Relaxed point defects in Zn2Sb2O7 (C2/c)

Each is one defect in a periodic cell, named by the atoms that it adds and removes. Nearby atoms may have rearranged, and its site needn't be the most stable one. Unless it was free, the lattice is the bulk crystal's, which may come from another functional.

O in place of one Zn atom (O43Sb12Zn11, charge -1, atomic moments summing to 0.9 μB), loosely relaxed in r2SCAN:
66
Lattice="0 9.5406 0 -3.3075 0 10.0349 10.2983 4.7703 -1.5288" pbc="T T T"
O 8.617 11.115 -1.269
O 8.455 7.818 -1.022
Sb 8.1 9.528 -0.355
O 6.711 4.757 -0.32
O 9.382 4.892 -0.246
O 3.922 4.696 -0.069
Sb 5.066 9.429 -0.115
O 4.59 11.095 0.646
Zn 3.106 2.817 0.848
O 4.594 7.853 0.846
O 6.719 9.544 1.048
O 9.397 9.866 1.017
Sb 7.966 4.817 1.094
Zn 2.87 6.858 1.283
O 1.164 7.921 1.428
O 7.51 12.664 1.826
O 7.438 6.384 1.996
O 1.353 1.791 2.127
Zn 5.801 11.642 2.188
O 0.289 2.59 2.359
O 1.964 4.966 2.358
Zn 5.764 7.428 2.395
Sb 0.653 9.419 2.441
O 4.085 3.157 2.477
O 4.116 6.397 2.864
Sb 3.637 4.677 3.519
Zn 8.581 6.862 3.626
O 2.128 9.179 3.59
O 4.779 9.49 3.555
Sb 0.554 4.741 3.707
O 6.961 11.136 3.727
O -0.672 9.483 3.845
O 6.951 7.948 3.919
O 0.208 6.391 4.618
O -0.131 3.282 4.732
O 5.078 4.22 4.66
O 7.658 5.047 4.696
Sb 6.448 9.592 4.7
O 2.228 4.463 4.851
Zn -1.585 7.265 4.851
Sb 3.418 9.516 4.959
O 2.884 11.196 5.64
O 2.882 7.997 5.934
O 7.812 9.8 5.988
Zn 1.234 2.689 6.106
Sb 6.238 4.87 6.069
O 5.081 9.706 6.092
Zn 1.166 7.035 6.247
O 5.475 6.516 6.408
O -0.615 7.905 6.481
O -0.361 1.589 6.601
O 5.769 12.807 7.009
Zn 4.13 11.696 7.23
O 0.236 4.754 7.414
Sb -1.011 9.53 7.385
Zn 4.096 7.351 7.458
O 2.423 3.141 7.66
O 2.325 6.423 7.753
Zn 7.027 12.128 8.364
Sb 1.924 4.748 8.529
O 3.084 9.588 8.52
O 0.331 9.174 8.691
O -2.39 9.502 8.746
Sb -1.13 4.736 8.806
O -1.548 3.07 9.568
O -1.528 6.368 9.681

O in place of one Sb atom (O43Sb11Zn12, charge +1), loosely relaxed in r2SCAN:
66
Lattice="0 9.5406 0 -3.3075 0 10.0349 10.2983 4.7703 -1.5288" pbc="T T T"
Zn 10.058 6.814 -1.489
Zn 10.129 12.167 -1.243
O 8.422 11.175 -1.076
O 8.361 7.738 -0.972
O 6.715 4.833 -0.386
O 9.452 4.89 -0.446
Sb 8.03 9.486 -0.282
Sb 5.004 9.446 -0.038
O 3.84 4.675 0.179
O 4.603 11.189 0.636
O 4.623 7.824 0.886
Sb 8.068 4.865 0.983
Zn 3.061 2.852 1.148
Zn 3.115 6.51 1.131
O 6.698 9.597 1.135
O 1.332 1.776 1.25
O 1.309 7.952 1.455
O 7.606 12.759 1.82
O 7.511 6.413 1.929
Zn 5.918 11.67 2.115
Sb 0.899 9.67 2.215
O -0.753 4.728 2.398
O 2.043 4.7 2.358
Zn 5.813 7.446 2.504
O 4.211 3.07 2.748
O 4.221 6.28 2.86
Zn 8.655 12.151 3.421
O 2.32 9.798 3.469
Sb 3.675 4.653 3.648
O 4.959 9.266 3.641
O -0.494 9.699 3.59
Sb 0.609 4.762 3.72
O 6.975 11.147 3.719
O 7.158 7.898 3.985
O 0.186 3.101 4.542
O 0.079 6.391 4.537
O 7.593 4.709 4.747
Sb 6.661 9.578 4.749
Zn -1.502 2.125 4.929
O 2.217 4.802 4.927
Sb 3.533 9.557 4.938
O 4.791 4.329 5.141
O 2.935 7.989 5.829
O 2.939 11.17 5.826
Zn 1.193 6.972 6.099
O 5.225 9.824 6.105
Zn 1.258 2.7 6.223
Sb 6.294 4.794 6.201
O -0.36 1.497 6.447
O -0.508 7.932 6.456
O 5.629 6.429 6.926
O 5.97 12.697 7.131
Zn 4.256 11.685 7.211
O -2.007 5.182 7.319
O 0.382 4.064 7.365
Sb -0.988 9.525 7.368
Zn 3.857 7.276 7.509
O 2.456 3.201 7.74
O 2.085 6.361 7.766
O 3.05 9.396 8.599
Sb 1.719 4.736 8.712
O -2.322 0.321 8.775
O 0.272 9.226 8.768
O -1.997 4.819 9.304
O -3.114 4.236 9.666
O -1.88 6.081 9.793

O in place of one Sb atom (O43Sb11Zn12, charge +3, atomic moments summing to 3.5 μB), loosely relaxed in r2SCAN:
66
Lattice="0 9.5406 0 -3.3075 0 10.0349 10.2983 4.7703 -1.5288" pbc="T T T"
Zn 10.178 12.393 -1.48
Zn 10.085 6.67 -1.379
O 8.522 11.233 -1.106
O 8.58 7.89 -1.025
O 9.446 4.895 -0.368
O 6.75 5.068 -0.408
Sb 8.103 9.575 -0.255
Sb 5.05 9.377 -0.098
O 3.73 4.691 0.093
O 4.597 11.121 0.558
Zn 3.024 2.821 0.853
O 4.653 7.78 0.855
Sb 7.993 4.842 1.036
Zn 2.987 6.588 1.126
O 6.681 9.62 1.105
O 9.428 9.71 1.085
O 1.278 7.869 1.438
O 1.254 1.69 1.585
O 7.454 12.703 1.741
O 7.568 6.423 2.014
Zn 5.826 11.558 2.108
O 1.97 4.737 2.324
Zn 5.825 7.336 2.43
Sb 0.812 9.48 2.373
O 4.091 3.028 2.494
O 4.15 6.3 2.789
Sb 3.661 4.609 3.483
O 4.741 9.566 3.634
O -0.643 9.371 3.677
O 6.983 11.182 3.678
Sb 0.626 4.754 3.763
O 2.029 9.614 3.785
O 7.013 8 4.02
O 5.134 4.29 4.637
O 0.224 6.431 4.579
O 0.065 3.168 4.672
Sb 6.423 9.67 4.693
O 7.697 5.103 4.762
Zn -1.553 7.424 4.771
O 2.322 4.586 4.887
Sb 3.411 9.545 5.083
Zn -1.63 2.158 5.168
O 2.893 7.906 5.919
O 2.941 11.213 5.903
Sb 6.26 4.826 6.068
Zn 1.253 2.878 6.243
O 5.155 9.573 6.182
Zn 1.115 6.814 6.275
O -0.584 7.957 6.421
O -0.334 1.663 6.672
O 0.639 4.84 7.045
O 5.647 6.375 6.978
O 5.754 12.779 7.014
Sb -0.943 9.547 7.395
Zn 4.084 11.741 7.396
O -2.437 5.719 7.495
Zn 3.974 7.464 7.522
O 2.309 3.149 7.926
O 2.117 6.568 7.955
O 3.155 9.4 8.573
O -2.086 5.208 8.741
O 0.321 9.067 8.728
Sb 1.744 4.818 8.762
O -2.381 9.457 8.803
O -1.637 2.373 9.484
O -1.905 6.21 9.595

O in place of one Sb atom (O43Sb11Zn12, charge -1), loosely relaxed in r2SCAN:
66
Lattice="0 9.5406 0 -3.3075 0 10.0349 10.2983 4.7703 -1.5288" pbc="T T T"
Zn 10.008 6.86 -1.432
O 8.324 7.812 -1.138
O 8.585 11.172 -1.036
O 9.365 5.104 -0.373
Sb 8.06 9.505 -0.323
O 6.566 5.024 -0.147
Sb 5.038 9.449 -0.051
O 3.85 4.512 0.107
Zn 0.011 7.317 0.117
O 4.539 11.114 0.716
Zn 3.337 6.338 0.879
O 4.701 7.819 0.87
Zn 3.03 2.879 1.136
Sb 8.014 4.917 1.062
O 6.744 9.599 1.115
O 1.302 1.8 1.231
O 1.196 8.013 1.489
O 7.564 12.758 1.82
O 7.529 6.453 2.082
Zn 5.872 11.692 2.125
Sb 0.83 9.711 2.232
O -0.723 4.395 2.318
O 2.031 4.585 2.345
Zn 5.811 7.473 2.551
O 4.229 6.232 2.727
O 4.212 3.066 2.779
O 2.291 9.883 3.437
Zn 8.642 12.13 3.368
Sb 3.652 4.67 3.616
O -0.534 9.613 3.64
Sb 0.579 4.619 3.688
O 4.905 9.308 3.652
O 6.928 11.165 3.72
O 7.143 7.977 4.11
O -0.095 6.168 4.543
O 0.195 2.984 4.556
O 7.629 4.704 4.733
Sb 6.541 9.649 4.805
O 2.194 4.808 4.883
Sb 3.446 9.581 4.959
Zn -1.522 2.171 5.071
O 4.806 4.569 5.104
O 2.929 7.95 5.744
O 2.942 11.22 5.803
Sb 6.337 4.774 6.195
O 5.146 9.777 6.158
Zn 1.238 2.744 6.359
Zn 0.847 6.348 6.366
O -0.49 7.86 6.399
O -0.405 1.534 6.61
O 5.766 6.443 6.906
O 5.902 12.706 7.108
O 0.506 4.49 7.18
Zn 3.871 7.29 7.345
Zn 4.18 11.706 7.339
O -2.29 5.631 7.438
Sb -0.943 9.428 7.361
O 2.218 6.352 7.83
O 2.521 2.981 8.019
Sb 1.788 4.632 8.648
O 3.071 9.553 8.588
O 0.351 9.117 8.725
O -2.267 9.635 8.785
O -1.849 4.974 8.98
O -2.82 4.334 9.561
O -1.621 6.298 9.655

Zn in place of one O atom (O41Sb12Zn13, charge +2), loosely relaxed in r2SCAN:
66
Lattice="0 9.5406 0 -3.3075 0 10.0349 10.2983 4.7703 -1.5288" pbc="T T T"
O 8.548 7.854 -1.21
O 8.733 11.048 -0.975
O 9.296 4.615 -0.315
O 3.811 5.017 -0.166
Sb 8.143 9.414 -0.198
O 6.559 5.351 -0.067
Sb 5.083 9.703 -0.134
O 4.442 8.037 0.462
O 4.604 11.28 0.786
Zn 2.939 6.796 0.87
Sb 7.978 4.903 1.118
O 6.655 9.401 1.101
Zn 2.84 2.711 1.215
O 9.354 9.004 1.196
O 1.173 1.59 1.444
O 1.283 7.823 1.496
O 7.537 12.775 1.917
Zn 5.728 7.483 2.03
O 7.475 6.475 2.068
Sb 0.731 9.466 2.218
O 1.849 4.713 2.44
Zn 5.742 11.896 2.38
O 4.052 6.471 2.502
O 4.044 3.266 2.679
Sb 3.573 4.926 3.491
O 4.65 9.921 3.618
O -0.567 9.804 3.681
O 1.881 9.919 3.793
Sb 0.592 4.383 3.924
Zn 7.946 6.776 3.944
O 6.457 7.958 3.878
O 6.956 11.277 3.89
Zn 0.56 1.76 4.565
O 0.017 6.114 4.6
O 5.092 4.819 4.656
O 7.677 4.891 4.699
Sb 6.355 9.667 4.693
Zn -1.574 7.177 4.881
O 2.335 4.974 4.98
Sb 3.377 9.7 5.044
O 3.02 7.96 5.7
Zn 1.412 6.767 5.856
O 2.671 11.174 6.038
Sb 6.294 4.694 6.114
O 5.086 9.772 6.178
O -0.513 1.621 6.259
O -0.331 7.935 6.382
O 5.868 6.341 6.936
O 5.799 12.618 6.962
O -2.312 4.464 7.171
Zn 1.161 2.242 7.321
Zn 4.101 7.325 7.297
Sb -0.922 9.476 7.278
O 0.409 4.253 7.448
Zn 4.177 11.552 7.516
O 2.364 6.353 7.568
O 2.66 3.074 8.297
O 0.557 10.146 8.37
Zn 6.984 6.989 8.453
Sb -1.106 4.702 8.649
Sb 2.004 4.834 8.633
O 3.207 9.65 8.583
O -2.222 9.369 8.712
O -1.668 6.373 9.355
O -1.58 3.155 9.622
Zn -3.292 7.279 10.021

Zn in place of one Sb atom (O42Sb11Zn13, charge -3), loosely relaxed in r2SCAN:
66
Lattice="0 9.5406 0 -3.3075 0 10.0349 10.2983 4.7703 -1.5288" pbc="T T T"
O 8.581 7.873 -1.13
O 8.713 11.14 -1.045
O 9.416 4.767 -0.338
O 6.759 5.062 -0.304
Sb 8.139 9.51 -0.276
Sb 5.091 9.526 -0.081
Zn 0.204 7.308 -0.027
O 3.977 4.728 0.195
O 4.559 11.185 0.659
O 4.674 7.876 0.756
Zn 2.868 2.884 0.859
Zn 3.033 6.646 0.887
Sb 8.052 4.814 1.055
O 9.375 9.276 1.141
O 6.74 9.585 1.088
O 1.228 1.679 1.545
O 1.324 7.923 1.584
O 7.453 12.729 1.844
O 7.548 6.41 1.972
Zn 5.67 11.863 2.163
Zn 5.781 7.319 2.321
O 1.818 4.817 2.435
Sb 0.795 9.565 2.36
O 3.921 3.129 2.625
O 4.076 6.353 2.678
Sb 3.532 4.754 3.517
Zn 8.486 12.027 3.546
O 4.693 9.445 3.622
O -0.619 9.522 3.731
O 6.66 11.298 3.736
O 1.995 9.703 3.835
Sb 0.525 4.734 3.879
O 6.849 7.878 3.873
Sb 6.44 9.604 4.632
O 0.121 3.1 4.738
O -0.037 6.355 4.672
O 4.924 4.55 4.804
O 7.604 4.784 4.754
O 2.232 4.824 4.969
Zn -1.658 2.253 5.08
Sb 3.406 9.562 5.087
O 2.906 7.917 5.893
O 2.914 11.189 5.962
O 5.167 9.641 6.14
Sb 6.254 4.737 6.155
Zn 1.024 6.721 6.389
Zn 1.173 2.755 6.473
O -0.591 7.902 6.525
O -0.509 1.607 6.609
O -2.165 5.059 6.882
O 5.711 6.36 6.952
O 5.851 12.641 7.018
O 0.438 4.63 7.362
Sb -1.012 9.519 7.417
Zn 3.992 7.306 7.46
Zn 4.152 11.696 7.458
O 2.266 6.462 7.888
O 2.496 3.093 8.015
Zn -1.288 4.768 8.55
O 0.463 9.373 8.602
O 3.181 9.548 8.581
Sb 1.83 4.761 8.722
O -2.353 9.553 8.827
O -1.654 3.121 9.434
O -1.507 6.429 9.492
Zn -3.243 2.224 9.97

Zn in place of one Sb atom (O42Sb11Zn13, charge -2, atomic moments summing to 0.9 μB), loosely relaxed in r2SCAN:
66
Lattice="0 9.5406 0 -3.3075 0 10.0349 10.2983 4.7703 -1.5288" pbc="T T T"
O 8.553 7.881 -1.097
O 8.653 11.144 -1.033
O 9.443 4.738 -0.366
O 6.803 5.03 -0.361
Sb 8.088 9.516 -0.248
Sb 5.042 9.519 -0.07
Zn 0.114 7.276 0.047
O 3.99 4.762 0.18
O 4.517 11.192 0.663
O 4.631 7.858 0.758
Zn 2.887 2.939 0.953
Sb 8.065 4.801 1.032
Zn 3.024 6.597 0.959
O 9.359 9.332 1.143
O 6.688 9.582 1.116
O 1.257 1.664 1.488
O 1.355 7.903 1.526
O 7.472 12.714 1.822
O 7.545 6.391 1.952
Zn 5.688 11.822 2.156
Zn 5.779 7.316 2.308
Sb 0.814 9.549 2.319
O 1.848 4.782 2.454
O 3.975 3.149 2.668
O 4.081 6.344 2.722
Zn 8.508 12.029 3.503
Sb 3.546 4.752 3.584
O 4.706 9.461 3.591
O -0.591 9.526 3.694
O 6.694 11.29 3.734
O 2.029 9.679 3.77
Sb 0.52 4.74 3.875
O 6.854 7.878 3.85
O -0.005 6.39 4.635
Sb 6.441 9.596 4.612
O 0.116 3.098 4.717
O 7.587 4.78 4.753
O 4.867 4.577 4.937
O 2.203 4.831 4.996
Zn -1.665 2.261 5.058
Sb 3.421 9.567 5.053
O 2.912 7.926 5.871
O 2.917 11.184 5.931
O 5.171 9.621 6.12
Sb 6.278 4.742 6.198
Zn 1.119 6.823 6.29
Zn 1.18 2.755 6.439
O -0.581 7.896 6.504
O -0.526 1.641 6.621
O -2.161 5.007 6.879
O 5.763 6.386 6.988
O 5.883 12.628 7.037
O 0.409 4.617 7.394
Sb -1.006 9.521 7.375
Zn 4.143 11.71 7.433
Zn 4.008 7.311 7.453
O 2.276 6.458 7.845
O 2.484 3.102 7.967
Zn -1.242 4.769 8.501
O 0.444 9.346 8.591
O 3.144 9.541 8.604
Sb 1.849 4.771 8.699
O -2.31 9.562 8.821
O -1.712 3.291 9.574
O -1.614 6.264 9.605
Zn -3.286 2.247 10.027

Sb in place of one O atom (O41Sb13Zn12, charge +1), loosely relaxed in r2SCAN:
66
Lattice="0 9.5406 0 -3.3075 0 10.0349 10.2983 4.7703 -1.5288" pbc="T T T"
O 8.648 7.864 -1.281
O 8.808 11.1 -0.86
O 9.298 4.657 -0.405
Sb 8.226 9.397 -0.239
O 3.758 4.905 -0.126
O 6.463 5.302 -0.114
Sb 5.148 9.511 -0.121
Zn 0.063 7.5 0.068
O 4.504 7.847 0.467
O 4.603 11.082 0.757
Sb 7.881 4.564 0.913
Zn 2.874 2.533 1.029
Zn 2.857 6.806 1.107
O 6.749 9.193 1.072
O 1.315 1.367 1.211
O 1.287 7.964 1.594
O 7.68 6.34 1.729
O 7.22 12.524 1.69
Zn 5.922 7.333 1.955
Sb 0.649 9.57 2.411
Zn 5.564 11.765 2.443
O 1.935 5.09 2.549
O 4.298 6.387 2.509
O 3.868 3.181 2.572
O -0.859 4.14 2.73
Sb 3.722 4.863 3.453
O 4.659 10.032 3.589
O -0.845 9.002 3.676
Sb -0.776 2.304 3.797
O 6.53 7.982 3.773
O 7.052 11.276 3.881
O 1.793 9.831 3.956
Sb 0.851 4.709 4.172
O 5.298 4.326 4.443
Zn 8.188 7.304 4.54
O 0.196 6.449 4.593
Sb 6.367 9.684 4.627
O 7.722 5.199 4.787
Zn -1.543 7.351 4.756
Sb 3.369 9.767 5.034
O 2.663 5.052 5.062
O 3.017 8.047 5.755
Sb 6.29 4.643 6.037
Zn 1.282 7.159 6.087
O 5.135 9.686 6.107
O 2.911 11.258 6.106
O -0.511 7.973 6.499
O -0.468 1.791 6.834
O 5.794 6.287 6.835
O 5.791 12.632 7.013
Zn 1.358 2.042 7.236
O -2.37 4.313 7.195
Zn 4.133 7.349 7.252
O 0.289 4.661 7.357
Sb -0.949 9.547 7.419
O 2.343 6.509 7.645
Zn 4.214 11.615 7.624
O 2.562 3.166 8.227
O 0.76 9.788 8.32
Zn 7.003 6.821 8.398
Sb 1.876 4.916 8.571
O 3.309 9.712 8.614
Sb -1.155 4.748 8.689
O -2.308 9.303 8.768
O -1.734 6.366 9.465
O -1.616 3.126 9.553

Sb in place of one O atom (O41Sb13Zn12, charge -1), loosely relaxed in r2SCAN:
66
Lattice="0 9.5406 0 -3.3075 0 10.0349 10.2983 4.7703 -1.5288" pbc="T T T"
Zn 9.756 6.617 -1.169
O 8.365 7.945 -1.172
O 8.709 11.286 -0.935
O 9.355 4.796 -0.274
O 6.721 4.983 -0.335
Sb 8.153 9.601 -0.266
O 3.916 4.886 -0.123
Sb 5.121 9.455 -0.084
O 4.677 7.839 0.806
O 4.551 10.998 0.831
Sb 7.938 4.758 1.087
O 6.785 9.4 1.092
Zn 2.8 2.413 1.199
Zn 2.975 6.854 1.211
O 1.292 7.968 1.618
O 0.946 1.727 1.842
O 7.32 12.691 1.842
O 7.598 6.411 1.96
Zn 5.902 7.428 2.341
Zn 5.63 11.713 2.316
O 1.935 4.973 2.415
O -0.73 4.508 2.478
Sb 0.702 9.51 2.518
O 3.906 3.1 2.643
O 4.207 6.389 2.777
Zn 8.577 12.194 3.427
Sb 3.607 4.756 3.529
O 4.789 9.543 3.592
O 6.86 11.215 3.726
Sb 0.585 4.856 3.823
O -0.742 9.284 3.797
O 2.042 9.826 3.809
O 7.078 8.002 3.904
O 5.12 4.394 4.608
O 0.048 6.504 4.566
Sb 6.489 9.623 4.698
O 0.073 3.3 4.769
O 7.634 5.078 4.825
O 2.291 4.772 4.957
Sb 3.47 9.552 5.021
Zn -1.546 2.14 5.052
O 2.843 7.91 5.718
O 7.847 10.245 5.872
O 3.119 11.202 5.884
Zn 1.375 2.588 6.098
Sb 6.255 4.598 6.125
O 5.164 9.314 6.124
O -0.136 1.311 6.194
Zn 1.031 7.062 6.326
O -0.695 7.961 6.552
O 5.754 12.489 6.918
O 5.422 5.986 7.099
Zn 4.07 7.403 7.209
O 0.312 5.153 7.313
Sb -0.962 9.639 7.438
Zn 4.049 11.746 7.589
O 2.357 3.289 7.718
O 2.337 6.68 7.832
Sb 1.929 4.964 8.519
O 0.54 9.179 8.57
O 3.187 9.893 8.615
Sb -1.087 4.92 8.674
O -2.392 9.122 8.807
Sb -1.736 2.378 9.017
O -1.533 6.421 9.742
Zn -3.18 7.452 9.96

Sb in place of one Zn atom (O42Sb13Zn11, charge +3), loosely relaxed in r2SCAN:
66
Lattice="0 9.5406 0 -3.3075 0 10.0349 10.2983 4.7703 -1.5288" pbc="T T T"
O 8.719 7.892 -1.263
O 8.596 11.098 -1.096
O 9.401 5.213 -0.362
O 6.615 5.078 -0.263
O 1.825 6.346 -0.233
Sb 8.114 9.484 -0.25
O 3.78 4.426 -0.14
Sb 5.074 9.422 -0.015
Zn 0.077 7.158 0.075
O 4.633 11.142 0.649
O 4.647 7.833 0.91
Zn 3.032 2.724 1
Sb 7.916 4.889 1.09
O 6.762 9.577 1.127
Zn 2.924 6.92 1.322
O 1.268 1.67 1.402
O 1.172 7.966 1.571
O 7.447 12.749 1.82
O 7.527 6.478 2.026
Zn 5.766 11.703 2.222
O -0.752 4.373 2.445
O 1.913 4.796 2.393
Sb 0.749 9.591 2.411
Zn 5.793 7.384 2.495
O 4.07 3.144 2.627
O 4.107 6.375 2.872
Zn 8.602 12.196 3.429
O 4.793 9.506 3.533
Sb 3.554 4.706 3.57
O -0.685 9.467 3.677
O 2.069 9.949 3.678
Sb 0.551 4.738 3.799
O 6.893 11.231 3.784
O 7.014 7.945 4.028
O 0.152 3.075 4.629
O -0.031 6.373 4.553
Sb 6.448 9.627 4.697
O 7.677 4.722 4.793
Sb 3.449 9.549 4.949
O 4.834 4.37 4.95
O 2.191 4.784 4.965
Zn -1.582 2.29 5.068
O 2.832 7.932 5.711
O 3.035 11.159 5.862
Zn 1.341 2.587 6.142
Sb 6.269 4.668 6.092
Zn 1.146 6.899 6.115
O 5.1 9.461 6.104
O 7.731 10.022 6.06
O -0.494 7.973 6.495
O -0.433 1.683 6.65
O 5.652 6.32 6.935
O 5.96 12.663 7.121
Zn 4.2 11.726 7.342
O 0.204 4.775 7.367
Zn 3.881 7.508 7.369
Sb -0.918 9.577 7.415
O 2.462 3.134 7.746
O 2.265 6.415 7.697
Sb 6.94 6.68 8.424
Sb 1.889 4.746 8.525
O 3.165 9.22 8.626
Sb -1.15 4.813 8.741
O -2.418 0.391 8.847
O 0.228 9.279 8.891
O -1.883 3.144 9.469

Sb in place of one Zn atom (O42Sb13Zn11, charge +1), loosely relaxed in r2SCAN:
66
Lattice="0 9.5406 0 -3.3075 0 10.0349 10.2983 4.7703 -1.5288" pbc="T T T"
O 8.415 7.888 -1.245
O 8.576 11.174 -1.043
O 6.791 5.047 -0.415
O 9.427 4.993 -0.267
Sb 8.045 9.512 -0.304
O 3.939 4.814 -0.077
Sb 5.042 9.489 -0.033
Zn 0.051 7.245 0.104
O 4.652 11.174 0.718
O 4.625 7.878 0.877
Zn 3.001 2.649 1.084
Sb 7.95 4.817 1.068
O 6.746 9.506 1.126
Zn 2.942 6.901 1.274
O 1.37 1.516 1.524
O 1.186 7.865 1.688
O 7.385 12.716 1.827
O 7.526 6.423 1.983
O -0.715 4.428 2.313
Zn 5.734 11.69 2.332
O 1.929 4.836 2.373
Zn 5.825 7.406 2.397
Sb 0.738 9.516 2.491
O 4.045 3.155 2.634
O 4.145 6.387 2.853
Zn 8.594 12.253 3.421
Sb 3.554 4.733 3.562
O 4.785 9.579 3.571
Sb 0.526 4.76 3.736
O -0.718 9.389 3.782
O 7 7.952 3.943
O 1.943 9.875 3.887
O 6.934 11.203 3.852
O -0.05 6.388 4.516
O 0.111 3.126 4.621
O 7.651 4.684 4.695
Sb 6.466 9.59 4.737
O 4.85 4.239 4.868
O 2.168 4.827 4.938
Zn -1.596 2.211 5.036
Sb 3.453 9.585 5
O 2.866 7.916 5.675
O 3.04 11.213 5.88
Sb 6.255 4.658 6.047
Zn 1.156 6.916 6.059
O 5.102 9.465 6.131
Zn 1.305 2.608 6.157
O 7.726 9.732 6.156
O -0.513 7.9 6.532
O -0.428 1.605 6.567
O 5.56 6.275 6.778
O 5.941 12.641 7.081
Zn 3.936 7.396 7.265
O 0.238 4.746 7.378
Sb -0.967 9.531 7.393
Zn 4.166 11.769 7.404
O 2.236 6.496 7.68
O 2.431 3.175 7.753
Sb 1.939 4.827 8.519
Sb 6.972 6.784 8.456
O 3.055 9.542 8.58
O -2.406 0.261 8.745
Sb -1.055 4.858 8.807
O 0.209 9.362 8.872
O -1.497 3.188 9.623
O -1.508 6.454 9.729

Sb in place of one Zn atom (O42Sb13Zn11, charge +2, atomic moments summing to 0.9 μB), loosely relaxed in r2SCAN:
66
Lattice="0 9.5406 0 -3.3075 0 10.0349 10.2983 4.7703 -1.5288" pbc="T T T"
O 8.59 7.888 -1.265
O 8.572 11.145 -1.073
O 6.72 5.067 -0.36
O 9.408 5.106 -0.307
Sb 8.083 9.493 -0.287
O 3.876 4.582 -0.099
Sb 5.064 9.459 -0.023
Zn 0.069 7.164 0.075
O 4.671 11.16 0.708
O 4.626 7.856 0.88
Zn 3.025 2.672 1.021
Sb 7.926 4.846 1.081
O 6.768 9.507 1.127
Zn 2.929 6.897 1.308
O 1.321 1.572 1.469
O 1.164 7.891 1.626
O 7.377 12.749 1.854
O 7.544 6.459 1.99
O -0.693 4.439 2.33
Zn 5.728 11.696 2.328
O 1.931 4.871 2.379
Zn 5.824 7.401 2.417
Sb 0.734 9.53 2.447
O 4.022 3.134 2.652
O 4.153 6.377 2.852
Zn 8.594 12.246 3.434
Sb 3.555 4.728 3.566
O 4.788 9.582 3.554
O -0.709 9.39 3.727
Sb 0.537 4.776 3.756
O 1.994 9.891 3.782
O 6.922 11.224 3.858
O 6.999 7.957 3.968
O -0.054 6.396 4.539
O 0.127 3.124 4.608
O 7.664 4.69 4.737
Sb 6.45 9.604 4.73
O 4.817 4.323 4.938
O 2.171 4.821 4.944
Zn -1.591 2.273 5.042
Sb 3.445 9.568 4.972
O 2.853 7.914 5.681
O 3.03 11.184 5.872
Zn 1.317 2.612 6.134
Sb 6.27 4.652 6.069
Zn 1.153 6.919 6.083
O 5.084 9.437 6.119
O 7.684 9.811 6.167
O -0.492 7.947 6.529
O -0.439 1.651 6.582
O 5.611 6.281 6.886
O 5.969 12.625 7.078
Zn 3.918 7.453 7.308
O 0.217 4.764 7.37
Sb -0.941 9.57 7.404
Zn 4.178 11.753 7.37
O 2.446 3.162 7.732
O 2.25 6.461 7.689
Sb 6.958 6.708 8.448
Sb 1.917 4.788 8.517
O 3.109 9.357 8.593
O -2.409 0.337 8.786
Sb -1.095 4.818 8.783
O 0.212 9.42 8.898
O -1.673 3.149 9.585
O -1.469 6.407 9.747
